Relaxed structures: amorphous SiO2/HfO2 with an oxide layer of 75% Ho and 25% Sc

Each slab has the added oxide between SiO2 below and HfO2 above. Learned potentials melted, quenched and relaxed it. DFT then relaxed only its middle, for up to 12 steps.

A slab (Hf24Ho6O108Sc2Si24), relaxed in r2SCAN:
164
Lattice="10.5 0 0 0 10.5 0 0 0 29" pbc="T T F"
O 2.996 5.014 5.074
O 5.246 6.572 5.415
O 5.366 3.873 5.475
Si 4.455 5.193 5.777
O 0.257 4.085 6.039
O 7.318 8.254 6.01
Si 1.819 4.564 6.142
O 7.016 1.911 6.214
O 10.146 8.079 6.364
Si 5.887 7.631 6.5
O 3.101 0.407 6.596
Si 5.922 2.995 6.735
O 2.465 3.141 6.663
O 1.563 6.036 6.805
Si 8.675 8.676 6.848
O 4.772 8.794 6.753
O 8.685 10.321 6.896
Si 8.118 1.306 7.248
Si 0.922 7.451 7.244
O 2.119 8.527 7.182
Si 3.167 1.871 7.343
Si 3.418 9.474 7.329
O 9.255 2.443 7.359
O 4.248 5.209 7.435
O 4.739 2.2 7.492
Si 10.026 3.853 7.492
O 6.521 4.073 7.826
O 9.201 5.213 7.893
O 6.17 6.789 7.873
Si 5.619 5.339 8.345
O 8.483 7.932 8.273
O 0.644 3.569 8.646
O 7.323 1.287 8.663
O 0.328 7.123 8.738
O 2.486 1.594 8.799
Si 9.276 6.598 8.791
O 3.622 9.763 8.931
Si 1.61 2.725 9.627
O 5.314 5.175 9.872
Si 7.157 1.208 10.263
O 8.908 6.316 10.34
O 5.63 1.737 10.366
O 2.459 3.79 10.411
Si 3.271 9.79 10.521
O 0.69 1.827 10.676
O 1.741 9.285 10.857
O 7.481 10.273 10.889
O 3.432 0.769 11.243
O 8.037 2.278 11.199
O 4.189 8.694 11.315
Si 5.284 4.847 11.417
Si 4.653 1.817 11.635
O 0.746 5.965 11.705
Si 9.795 6.552 11.682
O 4.505 3.498 11.895
O 9.875 8.267 11.857
O 6.752 4.997 11.967
O 4.358 6.086 12.022
O 6.491 7.862 12.235
Si 0.851 9.056 12.188
Si 0.777 1.706 12.27
Ho 2.374 4.75 12.307
Si 4.913 7.656 12.309
Sc 7.919 9.167 12.428
O 0.394 0.1 12.659
Si 8.347 2.253 12.78
O 5.368 1.322 12.948
O 1.864 2.662 12.973
O 8.923 6.003 12.955
O 9.972 2.37 13.061
Si 7.59 5.107 13.339
O 7.981 0.846 13.522
O 1.445 8.315 13.452
O 7.881 3.531 13.645
O 4.479 7.761 13.868
O 1.832 5.09 14.446
O 8.183 8.992 14.509
O 6.9 5.771 14.594
Ho 5.976 0.574 14.732
O 3.921 10.225 14.755
Ho 9.743 0.208 14.879
Ho 0.786 3.274 15.017
O 1.295 1.149 15.068
Si 4.242 8.691 15.137
Ho 1.241 7.029 15.203
Ho 7.915 7.17 15.761
O 9.921 5.868 15.919
O 5.308 2.046 15.982
O 9.604 2.05 16.018
O 2.953 8.249 15.986
O 0.286 9.099 15.999
Sc 2.174 10.29 16.01
O 5.564 8.863 16.134
O 0.94 3.673 17.446
O 6.616 6.525 17.567
O 3.54 0.219 17.675
O 1.117 7.163 17.674
O 8.923 0.062 17.775
O 0.966 0.34 17.776
Hf 4.789 2.08 17.79
O 3.671 3.874 17.788
O 9.017 7.387 17.806
Hf 10.056 2.029 17.929
O 8.965 3.842 17.924
Hf 10.264 5.474 17.87
Hf 10.372 8.968 18.009
Hf 4.904 9.135 18.139
O 4.054 7.21 18.155
O 6.025 0.546 18.409
O 6.128 3.475 18.378
Hf 5.083 5.386 18.355
Hf 2.264 3.72 19.281
Hf 7.648 7.142 19.313
Hf 2.376 7.183 19.326
O 6.485 8.798 19.303
Hf 7.711 0.043 19.356
Hf 2.266 0.339 19.387
Hf 7.717 3.893 19.438
O 1.198 5.435 19.445
O 1.049 2.08 19.546
O 1.252 8.965 19.499
O 8.631 1.951 19.692
O 3.646 1.976 19.752
O 9.009 5.557 19.767
O 8.986 8.952 19.837
O 3.717 9.144 19.819
O 3.681 5.413 19.878
O 6.42 5.531 19.86
O 2.519 0.25 21.493
O 7.77 0.25 21.482
O 2.52 3.728 21.491
O 7.771 3.727 21.483
O 2.533 7.238 21.488
O 7.784 7.238 21.478
O 5.048 0.24 21.687
O 10.3 0.24 21.688
O 5.049 3.733 21.687
O 10.301 3.733 21.689
O 5.059 7.237 21.675
O 10.311 7.237 21.679
Hf 3.932 1.987 21.979
Hf 9.184 1.986 21.972
Hf 3.944 5.486 21.969
Hf 9.197 5.485 21.965
Hf 3.944 8.988 21.971
Hf 9.196 8.987 21.963
Hf 1.274 0.238 23.079
Hf 6.527 0.239 23.071
Hf 1.276 3.733 23.078
Hf 6.527 3.733 23.071
Hf 1.282 7.235 23.072
Hf 6.534 7.236 23.063
O 2.578 5.486 23.442
O 7.829 5.485 23.434
O 2.578 8.989 23.443
O 7.829 8.99 23.432
O 0.126 1.986 23.501
O 2.57 1.989 23.46
O 5.379 1.988 23.5
O 7.821 1.988 23.451
O 0.137 5.489 23.496
O 5.389 5.491 23.492
O 0.136 8.983 23.495
O 5.39 8.984 23.493

A slab (Hf24Ho6O108Sc2Si24), relaxed in r2SCAN:
164
Lattice="10.5 0 0 0 10.5 0 0 0 29" pbc="T T F"
O 10.183 8.895 5.09
O 0.717 1.18 5.314
O 10.373 3.712 5.439
O 9.416 6.224 5.362
O 7.665 4.291 5.711
O 4.187 0.811 5.808
Si 0.645 10.102 5.786
O 5.076 3.48 5.853
Si 9.2 7.764 5.856
O 7.568 8.087 5.91
O 2.205 9.547 5.941
O 2.51 2.918 5.99
Si 9.216 4.729 6.015
Si 0.905 2.618 6.116
O 4.89 8.663 6.263
Si 3.995 2.358 6.382
O 5.842 6.102 6.421
Si 6.223 4.49 6.459
Si 3.746 9.859 6.482
Si 6.169 7.696 6.719
O 10.27 10.38 7.119
O 9.73 7.758 7.391
O 9.373 4.705 7.645
O 0.59 2.769 7.736
O 4.166 2.169 8.003
O 6.368 3.982 7.987
Si 9.988 9.17 8.133
O 3.679 10.112 8.102
O 6.127 0.39 8.284
O 7.998 1.865 8.257
O 6.428 7.874 8.343
Si 10.389 3.931 8.658
Si 4.596 0.791 8.765
O 0.977 9.071 8.753
O 8.571 9.499 8.81
Si 7.639 0.422 9.003
Si 7.598 3.288 8.966
O 3.566 7.645 9.06
O 0.913 4.856 9.441
Si 5.193 7.635 9.497
O 9.144 3.511 9.657
Si 2.138 8.29 9.674
O 5.618 6.184 10.112
O 4.378 0.807 10.344
O 6.722 3.6 10.316
O 1.428 7.126 10.525
O 7.791 0.724 10.559
O 5.199 8.808 10.651
Si 0.647 5.732 10.803
O 2.585 9.392 10.82
O 9.545 6.146 10.904
Si 6.039 4.892 10.992
Si 4.114 9.932 11.178
O 4.799 4.362 11.839
O 1.021 4.918 12.091
O 7.201 5.386 12.093
Si 8.575 6.329 12.16
Ho 8.998 0.999 12.273
O 8.085 7.845 12.306
O 3.98 10.288 12.718
O 0.631 1.472 12.776
O 9.985 9.509 13.02
Si 4.208 4.567 13.336
Ho 1.593 10.123 13.304
O 3.799 6.141 13.447
O 7.514 10.187 13.382
Si 8.514 8.932 13.454
Ho 0.965 3.465 13.636
O 9.129 5.772 13.596
O 8.463 2.677 13.651
O 3.03 3.582 13.65
Sc 7.46 4.604 14.199
O 2.894 8.457 14.327
O 5.461 4.37 14.403
Si 3.981 7.261 14.575
O 5.516 7.834 14.639
Ho 5.24 10.279 14.562
O 6.247 1.653 14.713
O 8.511 8.132 14.881
Si 7.823 1.928 14.995
O 0.484 4.977 15.347
O 3.784 1.581 15.384
O 1.665 10.487 15.549
Hf 9.774 6.537 15.57
O 8.659 0.862 15.781
O 7.506 3.349 15.817
O 1.342 2.606 15.889
O 7.755 5.842 15.9
Sc 5.179 2.919 16.007
O 0.595 7.848 16.006
Si 2.357 1.364 16.121
O 3.552 6.863 16.101
Hf 6.88 7.808 16.254
O 6.584 9.7 16.27
Hf 2.385 8.611 16.425
O 4.073 9.762 16.371
O 3.438 4.097 16.705
Hf 1.463 4.381 16.999
Hf 8.038 4.359 17.549
O 9.656 5.792 17.63
Ho 7.811 0.19 17.689
O 5.79 1.481 17.675
O 9.037 2.629 17.673
O 5.967 4.22 17.71
O 5.732 6.889 17.718
O 2.678 1.273 17.758
O 8.189 8.284 17.89
Hf 4.25 5.413 18.019
O 2.257 6.022 18.106
Hf 4.425 10.479 18.189
O 3.061 8.857 18.439
O 0.943 3.508 18.723
O 0.497 8.485 18.971
O 5.969 9.548 19.065
Hf 9.518 7.216 19.182
O 3.908 3.82 19.378
Ho 5.949 2.765 19.492
O 7.971 3.956 19.534
Hf 2.427 2.357 19.552
Hf 9.507 2.52 19.582
Hf 2.111 7.448 19.558
Hf 6.049 7.675 19.552
O 7.922 1.216 19.832
O 4.252 6.621 19.899
O 4.115 1.128 19.971
O 7.686 6.659 20.023
O 0.677 1.336 20.072
O 0.568 6.218 20.108
O 2.424 2.389 21.672
O 5.924 2.387 21.672
O 9.43 2.391 21.674
O 2.423 7.639 21.67
O 5.927 7.635 21.668
O 9.435 7.641 21.671
O 2.421 5.111 21.869
O 5.923 5.109 21.865
O 9.424 5.112 21.865
O 2.425 10.362 21.871
O 5.924 10.359 21.866
O 9.426 10.362 21.87
Hf 0.675 0.977 22.158
Hf 4.174 0.975 22.157
Hf 7.674 0.973 22.157
Hf 0.673 6.228 22.154
Hf 4.172 6.223 22.15
Hf 7.673 6.224 22.153
Hf 2.42 3.639 23.257
Hf 5.921 3.637 23.257
Hf 9.424 3.641 23.257
Hf 2.425 8.887 23.257
Hf 5.924 8.885 23.255
Hf 9.427 8.89 23.259
O 0.674 2.347 23.63
O 4.172 2.342 23.63
O 7.67 2.342 23.628
O 0.674 7.595 23.631
O 4.175 7.59 23.624
O 7.675 7.592 23.624
O 0.67 4.789 23.684
O 4.172 4.783 23.678
O 7.672 4.785 23.68
O 0.676 10.037 23.687
O 4.176 10.032 23.682
O 7.672 10.034 23.683

A slab (Hf24Ho6O108Sc2Si24), relaxed in r2SCAN:
164
Lattice="10.5 0 0 0 10.5 0 0 0 29" pbc="T T F"
O 1.71 0.561 5.144
O 2.025 3.406 5.271
O 2.77 6.049 5.534
O 9.518 6.581 5.524
O 8.828 3.955 5.582
O 4.935 7.755 5.647
O 10.242 9.147 5.618
O 2.35 8.626 5.652
Si 1.447 2 5.865
O 10.325 1.927 5.988
Si 1.227 9.735 5.987
O 7.623 1.511 6.092
Si 3.375 7.465 6.102
Si 2.111 4.739 6.248
O 7.717 8.217 6.198
Si 9.323 7.994 6.306
Si 8.882 2.516 6.359
Si 9.522 5.212 6.366
Si 6.15 8.318 6.618
O 0.576 4.932 6.746
O 5.924 9.937 6.711
Si 6.875 0.625 7.259
O 2.175 1.933 7.322
O 3.033 4.495 7.543
O 1.116 10.161 7.577
O 8.635 5.38 7.734
O 3.365 7.484 7.727
O 9.944 7.774 7.812
O 8.842 2.826 7.957
O 5.944 7.46 7.998
O 8.086 10.448 8.104
O 5.98 1.523 8.251
Si 1.67 0.915 8.474
Si 8.258 4.146 8.709
Si 4.543 7.228 8.817
O 6.67 3.954 8.932
Si 3.43 4.535 9.078
O 0.108 1.181 9.169
Si 9.199 0.27 9.337
Si 5.725 2.724 9.308
O 4.513 5.696 9.316
O 4.173 3.144 9.386
Si 10.042 7.842 9.415
O 2.822 0.492 9.505
O 1.024 7.266 9.783
O 9.778 9.355 9.832
O 2.166 4.841 10.042
O 8.929 4.329 10.186
O 8.965 6.884 10.169
O 4.458 8.053 10.167
O 8.117 0.694 10.52
O 5.325 0.035 10.557
O 6.159 2.403 10.839
Si 1.576 6.143 10.809
Si 3.704 0.301 10.894
Si 9.204 5.615 11.147
Si 6.608 0.876 11.177
Si 3.789 8.032 11.643
O 0.289 5.646 11.691
O 3.15 9.499 11.731
O 3.549 1.575 11.793
O 2.696 6.829 11.76
O 9.703 8.341 12.542
O 8.444 5.663 12.562
O 6.725 0.582 12.737
O 4.958 7.764 12.752
Ho 4.401 2.864 13.132
Ho 7.997 9.28 13.2
O 6.609 3.311 13.451
O 2.503 3.833 13.486
Ho 10.301 6.846 13.866
Sc 7.408 4.897 14.116
O 8.792 0.324 14.433
Si 5.269 7.629 14.354
O 1.251 8.511 14.415
Ho 7.179 1.714 14.8
O 6.134 6.281 14.773
O 6.406 8.734 14.752
O 4.878 1.726 14.869
Si 2.372 4.494 14.912
O 1.734 5.977 14.943
O 0.846 1.323 15.038
O 9.097 8.34 15.039
Hf 0.032 9.977 15.005
O 3.977 7.396 15.231
O 8.724 5.742 15.48
O 3.879 4.351 15.583
O 9.278 2.967 15.757
Si 0.314 2.452 16.043
O 1.402 3.729 16.09
Hf 2.134 7.834 16.086
O 6.589 3.744 16.158
Hf 7.714 7.506 16.206
Hf 4.806 2.653 16.6
O 3.172 9.489 16.628
O 0.583 9.551 16.847
Ho 5.038 5.823 16.947
O 6.25 1.198 17.154
Hf 8.356 4.362 17.16
O 0.629 6.86 17.258
O 5.868 7.96 17.252
Sc 5.131 9.838 17.439
O 0.408 1.758 17.549
O 3.433 1.535 17.629
O 7.183 5.937 17.675
O 3.148 6.642 17.665
O 8.493 8.287 17.798
Hf 1.999 0.01 18.028
Hf 1.551 5.273 18.121
O 4.254 4.001 18.182
O 10.129 4.465 18.205
O 8.158 2.914 18.513
Ho 10.278 7.868 19.035
O 3.955 9.62 18.97
O 6.676 9.765 18.994
Hf 7.03 1.242 19.144
Hf 6.963 7.711 19.221
Hf 10.266 2.628 19.296
O 1.59 9.013 19.26
Hf 3.382 2.61 19.41
O 1.665 3.72 19.394
Hf 3.307 7.828 19.431
O 5.143 6.835 19.719
O 1.725 1.263 19.751
O 5.175 1.609 19.829
O 1.641 6.445 19.77
O 8.935 1.065 19.865
O 8.596 6.741 19.885
O 3.422 2.554 21.471
O 6.923 2.562 21.476
O 10.416 2.558 21.465
O 3.431 7.803 21.466
O 6.938 7.81 21.47
O 10.421 7.804 21.461
O 3.429 0.027 21.658
O 6.928 0.031 21.666
O 10.424 0.031 21.655
O 3.428 5.276 21.667
O 6.926 5.282 21.673
O 10.426 5.276 21.663
Hf 1.675 1.143 21.944
Hf 1.677 6.389 21.948
Hf 5.178 1.146 21.957
Hf 8.675 1.15 21.95
Hf 5.178 6.394 21.956
Hf 8.68 6.397 21.952
Hf 3.429 9.057 23.049
Hf 10.427 9.058 23.045
Hf 3.423 3.805 23.059
Hf 6.924 3.811 23.063
Hf 10.423 3.806 23.055
Hf 6.932 9.059 23.055
O 1.668 2.509 23.42
O 5.17 2.512 23.433
O 8.676 2.516 23.428
O 1.677 7.761 23.415
O 5.183 7.762 23.425
O 8.687 7.766 23.427
O 1.674 4.952 23.482
O 5.171 4.955 23.487
O 8.677 4.96 23.484
O 1.678 10.203 23.47
O 5.178 10.203 23.479
O 8.68 10.209 23.477

A slab (Hf24Ho6O108Sc2Si24), relaxed in r2SCAN:
164
Lattice="10.5 0 0 0 10.5 0 0 0 29" pbc="T T F"
O 8.546 9.016 5.199
O 9.991 1.163 5.396
O 8.214 6.169 5.429
O 1.482 3.083 5.825
O 9.409 3.753 5.842
O 6.736 4.058 6.025
Si 7.879 7.685 5.963
Si 9.007 10.452 5.951
O 2.165 5.665 6.108
O 6.249 7.796 6.118
O 7.59 0.715 6.168
Si 10.462 2.546 6.186
Si 8.198 4.75 6.272
O 4.088 3.887 6.445
O 3.49 7.952 6.412
Si 2.477 4.132 6.593
O 5.176 10.099 6.634
Si 4.969 8.501 6.856
Si 2.273 7.023 7.006
Si 5.566 3.624 7.074
O 0.841 7.789 7.056
Si 6.334 0.602 7.186
O 9.816 9.944 7.276
O 5.664 2.043 7.386
O 8.616 7.689 7.401
O 10.492 2.224 7.768
Si 10.016 8.405 7.777
O 8.33 4.993 7.889
O 2.137 4.033 8.178
O 4.992 8.235 8.445
O 5.89 4.426 8.473
O 2.608 6.528 8.531
O 6.987 0.029 8.551
Si 7.31 4.896 9.153
Si 0.233 1.933 9.315
Si 2.458 5.126 9.347
O 3.572 10.217 9.298
O 10.28 8.548 9.379
O 1.762 1.516 9.512
Si 4.455 8.947 9.762
O 9.887 0.694 9.902
O 7.757 3.599 10.013
O 10.366 3.246 10.15
O 7.154 6.105 10.247
Si 6.931 10.345 10.159
Si 2.874 0.737 10.342
O 3.632 4.482 10.255
O 1.253 5.408 10.383
Si 9.756 9.68 10.437
O 8.186 9.479 10.643
O 3.694 7.908 10.7
O 5.674 9.481 10.65
O 6.773 1.28 10.81
O 3.859 1.874 10.883
Si 0.165 4.472 11.136
Si 7.113 2.782 11.239
Si 4.059 3.389 11.387
O 5.674 3.494 11.624
O 2.375 10.303 11.556
O 9.56 5.501 11.679
Si 6.848 6.278 11.862
O 10.484 9.447 11.877
O 5.186 6.145 12.005
Si 4.039 7.303 12.15
O 8.095 2.653 12.491
O 7.144 7.735 12.51
O 0.602 3.884 12.595
Si 1.259 10.131 12.738
O 3.369 3.643 12.832
O 2.719 6.722 12.751
O 7.248 5.158 12.958
Ho 0.559 6.934 13.008
O 4.685 8.352 13.271
O 1.161 1.106 13.377
Hf 9.123 4.292 13.635
Si 6.3 8.471 13.728
O 1.527 8.95 13.783
O 6.725 9.992 13.943
Ho 5.307 4.614 13.976
Hf 1.765 2.847 14.072
Sc 7.168 1.528 14.187
O 9.468 6.103 14.337
O 5.408 2.497 14.39
O 1.477 6.284 14.822
O 8.818 0.683 15.008
O 8.107 3.238 14.953
Ho 2.989 7.682 15.048
O 0.132 3.476 15.06
O 6.553 7.795 15.193
O 4.463 6.201 15.252
O 2.996 2.505 15.596
Ho 7.796 9.541 16.117
Hf 9.389 2.143 16.216
O 5.889 4.391 16.159
Ho 10.442 6.576 16.239
O 6.504 1.188 16.445
Hf 5.007 2.651 16.378
O 9.69 8.563 16.364
O 0.711 1.319 16.553
Hf 5.756 6.363 16.871
O 1.911 7.968 16.952
Ho 0.513 9.813 17.433
O 8.27 3.104 17.618
O 3.475 3.842 17.558
O 8.857 0.393 17.652
Hf 2.019 2.428 17.694
O 2.852 0.566 17.777
O 7.266 7.567 17.788
O 4.475 7.616 17.895
O 9.903 5.769 18.13
Hf 7.254 1.333 18.468
O 0.411 3.2 18.543
O 5.35 2.315 18.593
O 5.66 5.415 18.686
Hf 2.595 7.602 18.843
O 5.864 10.206 18.858
O 0.531 8.245 19.066
Hf 9.222 4.027 19.171
Hf 4.083 0.582 19.321
Hf 4.309 4.214 19.329
Hf 9.191 7.416 19.284
Sc 6.139 8.215 19.318
O 2.982 2.329 19.728
O 2.928 5.774 19.689
O 7.98 8.951 19.818
O 3.132 9.282 19.772
O 8.092 2.392 19.903
O 8.218 5.756 19.902
O 4.21 0.521 21.441
O 9.463 0.523 21.45
O 4.209 4.025 21.443
O 9.46 4.026 21.45
O 4.211 7.524 21.441
O 9.462 7.522 21.448
O 1.683 0.528 21.641
O 6.935 0.53 21.64
O 1.681 4.028 21.638
O 6.934 4.029 21.641
O 1.684 7.527 21.64
O 6.936 7.529 21.642
Hf 2.797 2.279 21.925
Hf 8.049 2.279 21.933
Hf 2.798 5.778 21.926
Hf 8.05 5.779 21.934
Hf 2.799 9.278 21.926
Hf 8.05 9.279 21.933
Hf 0.215 0.527 23.033
Hf 5.462 0.527 23.026
Hf 0.215 4.027 23.032
Hf 5.462 4.027 23.027
Hf 0.214 7.527 23.032
Hf 5.462 7.528 23.028
O 4.167 2.276 23.396
O 9.419 2.279 23.405
O 4.169 5.779 23.398
O 9.42 5.779 23.408
O 4.169 9.275 23.399
O 9.421 9.275 23.407
O 1.36 2.279 23.454
O 6.608 2.278 23.454
O 1.362 5.777 23.452
O 6.609 5.777 23.455
O 1.361 9.279 23.453
O 6.609 9.28 23.454

A slab (Hf24Ho6O108Sc2Si24), relaxed in r2SCAN:
164
Lattice="10.5 0 0 0 10.5 0 0 0 29" pbc="T T F"
O 1.194 2.421 5.177
O 9.444 0.815 5.537
O 3.773 2.955 5.602
O 1.853 4.984 5.56
O 1.628 7.661 5.655
O 5.391 8.342 5.811
O 7.312 9.922 5.836
Si 2.246 3.444 5.895
O 3.962 6.274 5.881
O 5.031 0.62 5.951
Si 0.433 1.247 5.999
O 1.341 10.381 5.956
O 9.752 8.802 6.125
Si 2.404 6.354 6.25
O 6.418 5.698 6.382
Si 0.856 8.887 6.393
Si 5.823 9.786 6.425
Si 8.786 10.09 6.388
Si 4.861 2.137 6.509
O 6.269 3.005 6.521
Si 5.295 6.881 6.525
Si 6.443 4.4 7.374
O 0.125 1.775 7.502
O 2.088 3.343 7.494
O 2.34 6.485 7.879
O 1.108 8.76 7.991
O 8.699 10.322 8.004
O 4.353 1.982 8.061
O 5.27 7.155 8.127
O 5.719 9.681 8.053
O 5.158 4.375 8.37
O 7.704 4.504 8.405
Si 0.986 2.712 8.482
Si 1.553 7.498 8.893
Si 5.941 8.342 8.982
O 0.121 3.906 9.13
O 7.531 8.156 9.091
Si 4.789 3.049 9.175
Si 8.379 9.553 9.425
O 0.416 6.518 9.525
O 1.427 1.759 9.703
O 6.224 2.709 9.856
Si 7.395 3.826 9.867
O 2.599 7.735 10.106
O 7.306 0.034 10.233
O 3.668 3.469 10.199
Si 0.488 5.065 10.27
O 9.506 9.032 10.414
O 5.358 8.763 10.469
O 8.623 3.173 10.714
O 1.728 9.894 10.762
O 7.195 5.068 10.97
Si 1.367 0.91 11.054
O 1.786 4.69 11.19
Si 6.101 10.125 11.221
O 9.829 5.362 11.417
Si 3.391 4.408 11.513
Si 2.147 8.508 11.47
O 5.084 0.866 11.559
Si 8.525 4.45 11.774
O 0.005 0.964 11.933
O 4.103 5.783 11.879
O 2.506 1.43 12.04
Sc 9.546 7.863 12.059
O 0.95 7.806 12.258
Si 3.997 1.675 12.522
O 6.605 9.355 12.534
O 4.009 3.317 12.64
Ho 5.229 7.458 12.613
O 3.356 8.722 12.561
O 8.286 4.031 13.255
O 9.23 9.467 13.31
Si 10.2 0.265 13.367
O 8.418 6.804 13.447
O 4.146 1.034 13.999
O 6.074 6.089 14.238
O 9.352 1.328 14.296
O 1.012 10.445 14.329
O 5.134 8.74 14.562
Hf 3.301 9.41 14.587
Si 7.646 6.186 14.713
Ho 7.293 9.482 14.664
Ho 7.722 2.772 14.807
O 5.714 3.493 15.435
O 2.75 7.737 15.482
O 6.525 0.881 15.685
O 8.059 4.907 15.718
Ho 4.67 5.321 15.713
Sc 4.535 1.952 15.774
O 7.642 7.485 15.808
O 3.119 3.834 16.003
Ho 10.451 0.76 16.138
O 3.222 0.136 16.253
O 8.718 10.058 16.415
O 8.731 2.428 16.811
Ho 2.102 7.487 17.429
O 6.184 5.659 17.541
Hf 7.491 0.647 17.551
O 1.013 5.457 17.642
O 0.935 9.577 17.59
O 1.154 2.108 17.68
Hf 7.767 4.116 17.689
O 6.338 9.335 17.671
O 3.755 2.118 17.78
Hf 2.493 3.95 17.844
O 3.618 5.869 17.828
Hf 7.398 7.508 17.794
O 6.455 2.459 17.882
Hf 2.622 0.353 18.131
O 8.673 5.972 18.241
O 3.453 8.882 18.478
O 9.247 0.665 18.852
O 8.689 8.449 18.93
O 9.175 3.779 19.151
Hf 10.375 5.594 19.238
Hf 10.42 2.228 19.295
Hf 5.095 2.28 19.328
Hf 5.074 5.582 19.268
Hf 5.176 9.395 19.321
Hf 10.325 9.368 19.275
O 3.866 3.954 19.456
O 3.982 0.545 19.643
O 0.842 7.48 19.606
O 6.062 7.459 19.616
O 6.491 0.54 19.696
O 6.439 4.132 19.743
O 1.188 0.517 19.817
O 1.165 3.963 19.763
O 5.231 2.267 21.413
O 10.481 2.268 21.411
O 5.229 5.769 21.412
O 10.479 5.77 21.41
O 5.229 9.267 21.41
O 10.48 9.27 21.41
O 2.509 2.261 21.608
O 7.758 2.262 21.608
O 2.508 5.759 21.607
O 7.758 5.76 21.609
O 2.508 9.261 21.607
O 7.758 9.261 21.607
Hf 1.395 0.511 21.896
Hf 6.645 0.51 21.895
Hf 1.395 4.011 21.895
Hf 6.645 4.012 21.897
Hf 1.396 7.511 21.893
Hf 6.645 7.511 21.895
Hf 3.981 2.26 22.997
Hf 9.232 2.261 22.997
Hf 3.98 5.76 22.996
Hf 9.232 5.761 22.995
Hf 3.981 9.259 22.995
Hf 9.231 9.261 22.996
O 0.027 0.516 23.369
O 2.836 0.51 23.421
O 5.277 0.512 23.367
O 8.086 0.511 23.42
O 0.027 4.016 23.366
O 2.835 4.009 23.422
O 5.276 4.015 23.368
O 8.086 4.011 23.424
O 0.027 7.516 23.366
O 2.836 7.509 23.419
O 5.276 7.515 23.368
O 8.087 7.511 23.421

A slab (Hf24Ho6O108Sc2Si24), relaxed in r2SCAN:
164
Lattice="10.5 0 0 0 10.5 0 0 0 29" pbc="T T F"
O 4.05 3.231 5.378
O 6.595 4.036 5.451
O 1.349 4.02 5.631
O 7.47 6.649 5.641
O 6.12 1.372 5.788
O 5.039 7.69 5.796
O 3.249 5.728 5.861
Si 5.555 2.891 5.963
O 9.084 4.483 6.05
O 6.96 9.418 5.998
Si 2.902 4.169 6.111
Si 7.578 5.099 6.215
Si 6.583 7.89 6.278
O 8.576 0.774 6.47
Si 0.034 3.964 6.615
Si 3.808 7.034 6.625
Si 7.029 0.372 6.724
O 2.605 8.134 6.735
O 0.008 2.388 7.003
O 0.534 10.145 6.967
Si 9.966 0.881 7.28
O 5.448 2.96 7.569
Si 1.488 8.949 7.621
O 2.979 3.756 7.702
O 0.316 5.029 7.807
O 6.995 5.216 7.751
O 6.71 7.757 7.902
O 4.504 6.445 7.999
O 0.514 7.755 8.177
O 6.599 0.377 8.348
Si 4.164 3.02 8.526
Si 6.077 6.374 8.469
O 2.411 9.719 8.707
O 9.461 0.794 8.809
Si 0.559 6.25 8.818
O 3.743 1.508 8.935
O 1.323 1.652 9.372
Si 2.543 0.6 9.513
Si 10.291 1.718 9.848
O 4.856 3.873 9.775
O 1.858 6.157 9.788
Si 6.718 0.68 9.923
O 9.819 3.246 9.94
O 9.777 5.932 9.85
O 6.927 2.265 9.963
O 6.06 6.599 10.073
Si 6.286 3.592 10.586
O 7.582 4.575 10.616
Si 9.233 4.622 10.688
O 5.415 0.361 10.847
O 7.894 10.425 10.782
O 2.594 0.008 10.998
O 3.76 7.312 11.148
O 10.264 0.935 11.278
Si 2.408 6.409 11.308
Si 5.346 7.188 11.411
Si 8.774 0.552 12
O 5.872 8.609 11.979
O 5.705 3.406 12.11
O 2.843 5.052 12.103
O 9.773 4.526 12.196
O 2.637 2.195 12.332
Si 5.525 10.155 12.326
O 8.403 2.058 12.383
O 1.412 7.162 12.375
Si 2.719 0.569 12.498
O 5.715 6.143 12.59
Ho 0.243 2.703 12.922
Hf 3.938 3.487 13.105
O 4.063 10.352 13.058
O 9.165 10.113 13.245
O 6.489 0.369 13.405
O 1.485 0.292 13.457
Ho 0.562 8.926 13.678
Ho 7.105 2.899 13.872
Si 5.641 5.843 14.181
Ho 2.178 6.024 14.234
O 1.295 3.994 14.262
O 4.838 2.309 14.389
O 4.204 5.063 14.426
O 6.918 5.004 14.646
O 9.503 2.399 14.718
O 5.301 7.243 14.926
O 2.024 8.088 14.972
Sc 8.922 0.402 15.298
Sc 5.612 0.529 15.356
O 10.495 9.799 15.641
Ho 10.139 4.218 15.703
O 7.114 1.943 15.776
O 7.305 9.7 15.809
O 4.374 9.463 16.033
O 1.063 5.826 16.166
Si 4.79 7.95 16.256
Ho 1.919 9.441 16.718
O 3.6 7.33 17.26
O 0.435 3.376 17.428
O 5.999 7.667 17.365
O 3.34 0.919 17.513
O 8.529 4.277 17.473
O 6.018 0.611 17.578
O 8.606 0.714 17.575
O 5.99 4.22 17.57
O 8.501 7.53 17.665
Hf 7.115 2.417 17.755
O 3.024 4.16 17.831
Hf 7.396 9.444 17.761
Hf 2.011 6.029 17.863
Hf 7.22 5.857 17.968
O 0.892 0.472 18.056
O 1.035 7.954 18.148
Hf 1.984 2.265 18.175
Hf 4.604 0.587 19.071
Hf 9.861 4.011 19.122
Hf 4.61 4.169 19.117
O 0.496 5.687 19.141
Hf 9.879 7.497 19.121
Hf 9.848 0.786 19.17
Hf 4.647 7.733 19.222
O 5.727 2.403 19.266
O 5.967 9.325 19.299
O 5.819 5.967 19.378
O 8.466 2.429 19.499
O 8.916 9.39 19.489
O 8.511 5.81 19.595
O 3.297 6.033 19.615
O 3.397 9.351 19.57
O 0.565 2.433 19.694
O 3.307 2.354 19.692
O 4.476 0.641 21.278
O 9.724 0.642 21.271
O 4.473 4.138 21.279
O 9.722 4.139 21.273
O 4.471 7.636 21.272
O 9.72 7.637 21.267
O 1.946 0.641 21.472
O 7.193 0.637 21.469
O 1.943 4.138 21.473
O 7.192 4.136 21.471
O 1.939 7.639 21.462
O 7.191 7.637 21.461
Hf 8.307 9.387 21.748
Hf 3.06 2.39 21.763
Hf 8.308 2.387 21.756
Hf 3.057 5.89 21.756
Hf 8.307 5.888 21.75
Hf 3.057 9.387 21.754
Hf 0.47 0.637 22.859
Hf 5.721 0.635 22.863
Hf 0.468 4.138 22.862
Hf 5.721 4.136 22.864
Hf 0.468 7.638 22.854
Hf 5.72 7.635 22.856
O 4.422 2.391 23.242
O 9.671 2.39 23.233
O 4.421 5.891 23.234
O 9.669 5.893 23.229
O 4.423 9.386 23.229
O 9.672 9.389 23.224
O 1.613 2.389 23.286
O 6.865 2.385 23.282
O 1.612 5.891 23.28
O 6.865 5.889 23.278
O 1.614 9.385 23.279
O 6.866 9.383 23.279
